Relaxed structures from a DFT study of the reaction GaCH3(g) + H* → GaH(CH3)* (insertion in a surface bond) at a surface In atom on H-covered InN(0001)

They can include metastable forms and reference structures, such as a clean host or a free molecule. Learned potentials proposed many of the starting structures, and made any amorphous part.

A slab (B3CF9GaH21In48N48), relaxed in r2SCAN+rVV10 with the first 45 atoms held:
131
Lattice="12.2549 0 0 -6.1275 10.6131 0 0 0 30" pbc="T T F"
F 3.507 1.156 6
F 9.5 2.459 6
F -0.753 3.46 6
F -2.62 4.693 6
F 3.373 5.997 6
F 5.375 6.998 6
F 3.507 8.231 6
F -2.754 9.535 6
F -0.753 10.536 6
B 4.085 0 6.457
B -2.042 3.538 6.457
B 4.085 7.075 6.457
H 10.213 0 6.987
H 1.021 1.769 6.987
H 7.149 1.769 6.987
H 4.085 3.538 6.987
H 1.021 5.307 6.987
H 7.149 5.307 6.987
H -2.043 7.075 6.987
H -5.106 8.844 6.987
H 1.021 8.844 6.987
N 4.085 0 7.997
N 10.213 0 7.997
N 1.021 1.769 7.997
N 7.149 1.769 7.997
N -2.042 3.538 7.997
N 4.085 3.538 7.997
N 1.021 5.307 7.997
N 7.149 5.307 7.997
N -2.043 7.075 7.997
N 4.085 7.075 7.997
N -5.106 8.844 7.997
N 1.021 8.844 7.997
In 2.042 0 8.685
In 8.17 0 8.685
In -1.021 1.769 8.685
In 5.106 1.769 8.685
In 2.042 3.538 8.685
In 8.17 3.538 8.685
In -1.021 5.307 8.685
In 5.106 5.307 8.685
In -4.085 7.075 8.685
In 2.042 7.075 8.685
In -1.021 8.844 8.685
In 5.106 8.844 8.685
N 8.17 0 10.828
N 2.043 3.538 10.843
N -4.085 7.075 10.828
N 5.113 1.767 10.853
N 11.229 1.764 10.853
N 8.164 3.537 10.851
N -1.027 5.312 10.853
N 5.114 5.308 10.853
N 2.04 7.082 10.853
N -1.018 8.839 10.851
N 5.109 8.849 10.852
N -4.087 10.606 10.853
In 1.016 1.759 11.532
In 7.157 1.764 11.547
In 4.097 3.538 11.532
In 1.015 5.317 11.532
In 7.158 5.311 11.547
In -2.051 7.08 11.547
In 7.149 8.835 11.547
In 1.021 8.854 11.547
In 4.077 10.609 11.547
In 10.208 3.538 11.55
In 4.087 7.079 11.55
In -2.04 10.609 11.55
N 1.012 1.752 13.704
N 7.166 1.754 13.707
N 4.104 3.537 13.705
N 1.011 5.323 13.705
N 7.166 5.322 13.707
N -2.064 7.083 13.707
N 7.154 8.823 13.707
N 1.026 8.867 13.707
N 4.064 10.607 13.707
N 10.202 3.538 13.757
N 4.09 7.084 13.758
N -2.036 10.604 13.756
In 2.042 3.537 14.297
In 11.224 1.738 14.374
In 5.139 1.775 14.375
In 8.127 3.538 14.402
In -1.032 5.338 14.375
In 5.139 5.299 14.373
In 2.02 7.1 14.373
In -1 8.808 14.403
In 5.128 8.882 14.401
In -4.105 10.589 14.373
In 8.17 0.001 14.47
In -4.085 7.076 14.471
N 2.043 3.538 16.462
N 11.228 1.732 16.593
N 5.141 1.78 16.594
N 8.119 3.537 16.589
N -1.028 5.342 16.594
N 5.141 5.292 16.593
N 2.013 7.098 16.593
N 8.169 7.074 16.611
N -0.997 8.801 16.59
N 5.13 8.884 16.586
N -4.114 10.59 16.593
N 2.042 10.611 16.611
In 10.189 3.537 16.941
In 4.096 7.094 16.937
In -2.032 10.593 16.944
In 1.029 1.782 17.129
In 4.071 3.536 17.129
In 1.027 5.294 17.129
In 7.18 1.751 17.436
In 7.18 5.322 17.436
In -2.074 7.094 17.437
In 7.147 8.808 17.435
In 1.019 8.879 17.436
In 4.054 10.592 17.434
H 1.307 2.259 19.083
H 3.523 3.539 19.08
H 1.304 4.819 19.083
H 10.27 0.025 19.172
H 7.103 1.799 19.174
H 7.097 5.28 19.174
H -1.994 7.049 19.175
H 1.026 8.787 19.175
H -5.108 8.908 19.172
Ga 2.045 3.539 19.844
C 2.05 3.54 21.792
H 2.577 2.662 22.163
H 1.027 3.525 22.166
H 2.55 4.436 22.161

A slab (B3CF9GaH21In48N48), relaxed in r2SCAN+rVV10 with the first 45 atoms held:
131
Lattice="12.2549 0 0 -6.1275 10.6131 0 0 0 30" pbc="T T F"
F 3.507 1.156 6
F 9.5 2.459 6
F -0.753 3.46 6
F -2.62 4.693 6
F 3.373 5.997 6
F 5.375 6.998 6
F 3.507 8.231 6
F -2.754 9.535 6
F -0.753 10.536 6
B 4.085 0 6.457
B -2.042 3.538 6.457
B 4.085 7.075 6.457
H 10.213 0 6.987
H 1.021 1.769 6.987
H 7.149 1.769 6.987
H 4.085 3.538 6.987
H 1.021 5.307 6.987
H 7.149 5.307 6.987
H -2.043 7.075 6.987
H -5.106 8.844 6.987
H 1.021 8.844 6.987
N 4.085 0 7.997
N 10.213 0 7.997
N 1.021 1.769 7.997
N 7.149 1.769 7.997
N -2.042 3.538 7.997
N 4.085 3.538 7.997
N 1.021 5.307 7.997
N 7.149 5.307 7.997
N -2.043 7.075 7.997
N 4.085 7.075 7.997
N -5.106 8.844 7.997
N 1.021 8.844 7.997
In 2.042 0 8.685
In 8.17 0 8.685
In -1.021 1.769 8.685
In 5.106 1.769 8.685
In 2.042 3.538 8.685
In 8.17 3.538 8.685
In -1.021 5.307 8.685
In 5.106 5.307 8.685
In -4.085 7.075 8.685
In 2.042 7.075 8.685
In -1.021 8.844 8.685
In 5.106 8.844 8.685
N 8.176 0.003 10.828
N 5.109 1.768 10.85
N 2.043 3.538 10.83
N 8.169 3.535 10.849
N -1.024 5.309 10.85
N 5.115 5.3 10.838
N -4.086 7.082 10.828
N 2.032 7.079 10.838
N -1.023 8.842 10.849
N 5.113 8.857 10.834
N 11.228 1.761 10.851
N -4.089 10.604 10.851
In 1.019 1.764 11.534
In 4.089 3.54 11.544
In 1.021 5.311 11.544
In 7.155 5.311 11.544
In 4.089 7.083 11.516
In 1.022 8.852 11.544
In 4.083 -0.001 11.562
In 7.152 1.765 11.551
In -2.042 3.535 11.562
In -2.048 7.076 11.551
In 7.139 8.839 11.568
In 4.085 10.602 11.568
N 1.019 1.764 13.681
N 7.153 1.761 13.704
N 4.085 3.548 13.695
N 1.03 5.312 13.695
N 7.164 5.324 13.685
N -2.051 7.076 13.704
N 4.092 7.088 13.661
N 7.127 8.825 13.718
N 1.029 8.866 13.685
N 4.079 10.585 13.719
N 4.08 0.001 13.757
N -2.039 3.534 13.757
In 11.247 1.72 14.394
In 5.122 1.802 14.39
In 2.037 3.528 14.383
In 8.129 3.547 14.395
In -1 5.337 14.39
In 5.117 5.335 14.378
In 2.062 7.099 14.378
In -0.992 8.814 14.395
In -4.133 10.6 14.394
In 8.172 0.001 14.461
In -4.086 7.078 14.461
In 5.091 8.818 14.48
N 2.032 3.52 16.523
N 5.147 5.326 16.495
N 2.039 7.12 16.495
N 8.163 0.013 16.589
N 11.259 1.72 16.568
N 5.113 1.806 16.597
N 8.141 3.536 16.569
N -0.993 5.331 16.597
N -4.071 7.076 16.589
N -1.008 8.818 16.568
N 5.086 8.81 16.628
N -4.14 10.61 16.568
In 10.216 3.517 16.891
In -2.062 10.606 16.891
In 4.08 3.609 17.192
In 1.085 5.338 17.191
In 1.029 1.783 17.393
In 7.172 1.754 17.418
In 7.139 5.329 17.375
In 4.068 7.046 17.399
In -2.067 7.088 17.418
In 1.045 8.847 17.375
In 7.13 8.813 17.413
In 4.067 10.581 17.412
H 3.834 4.071 19.013
H 1.609 5.355 19.014
H 10.214 0.071 19.144
H 7.071 1.829 19.147
H 1.08 1.867 19.126
H 7.08 5.26 19.112
H -1.95 7.039 19.148
H 1.016 8.761 19.111
H -5.046 8.881 19.145
Ga 3.299 5.716 19.539
C 3.232 5.597 21.492
H 2.73 4.684 21.807
H 4.25 5.605 21.882
H 2.695 6.461 21.882

A slab (B3CF9GaH21In48N48), relaxed in r2SCAN+rVV10 with the first 45 atoms held:
131
Lattice="12.2549 0 0 -6.1275 10.6131 0 0 0 30" pbc="T T F"
F 3.507 1.156 6
F 9.5 2.459 6
F -0.753 3.46 6
F -2.62 4.693 6
F 3.373 5.997 6
F 5.375 6.998 6
F 3.507 8.231 6
F -2.754 9.535 6
F -0.753 10.536 6
B 4.085 0 6.457
B -2.042 3.538 6.457
B 4.085 7.075 6.457
H 10.213 0 6.987
H 1.021 1.769 6.987
H 7.149 1.769 6.987
H 4.085 3.538 6.987
H 1.021 5.307 6.987
H 7.149 5.307 6.987
H -2.043 7.075 6.987
H -5.106 8.844 6.987
H 1.021 8.844 6.987
N 4.085 0 7.997
N 10.213 0 7.997
N 1.021 1.769 7.997
N 7.149 1.769 7.997
N -2.042 3.538 7.997
N 4.085 3.538 7.997
N 1.021 5.307 7.997
N 7.149 5.307 7.997
N -2.043 7.075 7.997
N 4.085 7.075 7.997
N -5.106 8.844 7.997
N 1.021 8.844 7.997
In 2.042 0 8.685
In 8.17 0 8.685
In -1.021 1.769 8.685
In 5.106 1.769 8.685
In 2.042 3.538 8.685
In 8.17 3.538 8.685
In -1.021 5.307 8.685
In 5.106 5.307 8.685
In -4.085 7.075 8.685
In 2.042 7.075 8.685
In -1.021 8.844 8.685
In 5.106 8.844 8.685
N 5.11 1.776 10.845
N 2.034 3.535 10.826
N 8.172 3.544 10.848
N 5.111 5.312 10.848
N -4.083 7.08 10.832
N -1.015 8.828 10.833
N -4.102 10.61 10.833
N 2.044 10.605 10.826
N -1.018 1.767 10.852
N -1.023 5.313 10.851
N 2.039 7.077 10.852
N 5.112 8.846 10.851
In 7.159 1.766 11.532
In 4.077 3.546 11.532
In 1.02 5.305 11.546
In 7.153 5.314 11.549
In -2.051 10.598 11.509
In 4.084 10.612 11.546
In 1.027 1.761 11.558
In -2.038 3.54 11.562
In -2.044 7.081 11.566
In 4.084 7.08 11.562
In -5.101 8.846 11.566
In 1.012 8.845 11.558
N 1.041 1.757 13.707
N 7.171 1.754 13.677
N 4.061 3.55 13.678
N 1.022 5.299 13.696
N 7.155 5.318 13.705
N -2.052 7.093 13.714
N -5.087 8.845 13.714
N 1.001 8.855 13.707
N -2.059 10.585 13.652
N 4.078 10.61 13.697
N -2.036 3.54 13.756
N 4.084 7.082 13.756
In 5.094 1.747 14.284
In -0.992 1.733 14.394
In 2.03 3.534 14.433
In 8.137 3.535 14.383
In 5.12 5.277 14.383
In -1.007 5.352 14.401
In 1.996 7.082 14.394
In 5.138 8.88 14.401
In 2.045 10.6 14.434
In -4.082 7.08 14.467
In -1.037 8.863 14.46
In -4.061 10.608 14.46
N 5.102 1.761 16.38
N -0.994 1.729 16.567
N 2.033 3.534 16.578
N 8.141 3.538 16.585
N -0.996 5.341 16.576
N 5.121 5.282 16.585
N 1.993 7.079 16.567
N 8.163 7.063 16.595
N -1.039 8.854 16.598
N 5.123 8.884 16.576
N -4.069 10.603 16.598
N 2.044 10.604 16.578
In -2.022 3.534 16.891
In 4.071 7.092 16.891
In 7.087 1.741 17.173
In 4.091 3.471 17.172
In 4.101 0.029 17.386
In 10.191 0.004 17.41
In 1.05 1.748 17.403
In 1.036 5.29 17.41
In 7.165 5.335 17.424
In -2.057 7.1 17.408
In -5.078 8.844 17.408
In 0.988 8.86 17.404
H 6.548 1.695 18.991
H 4.323 2.983 18.99
H 10.183 0.053 19.143
H 1.022 1.817 19.139
H 1.082 5.307 19.143
H -2.037 7.019 19.141
H 7.097 8.822 19.141
H 1.061 8.869 19.139
H 7.08 5.188 19.151
Ga 4.854 1.339 19.542
C 4.943 1.522 21.491
H 5.53 2.396 21.769
H 5.397 0.626 21.914
H 3.929 1.626 21.88
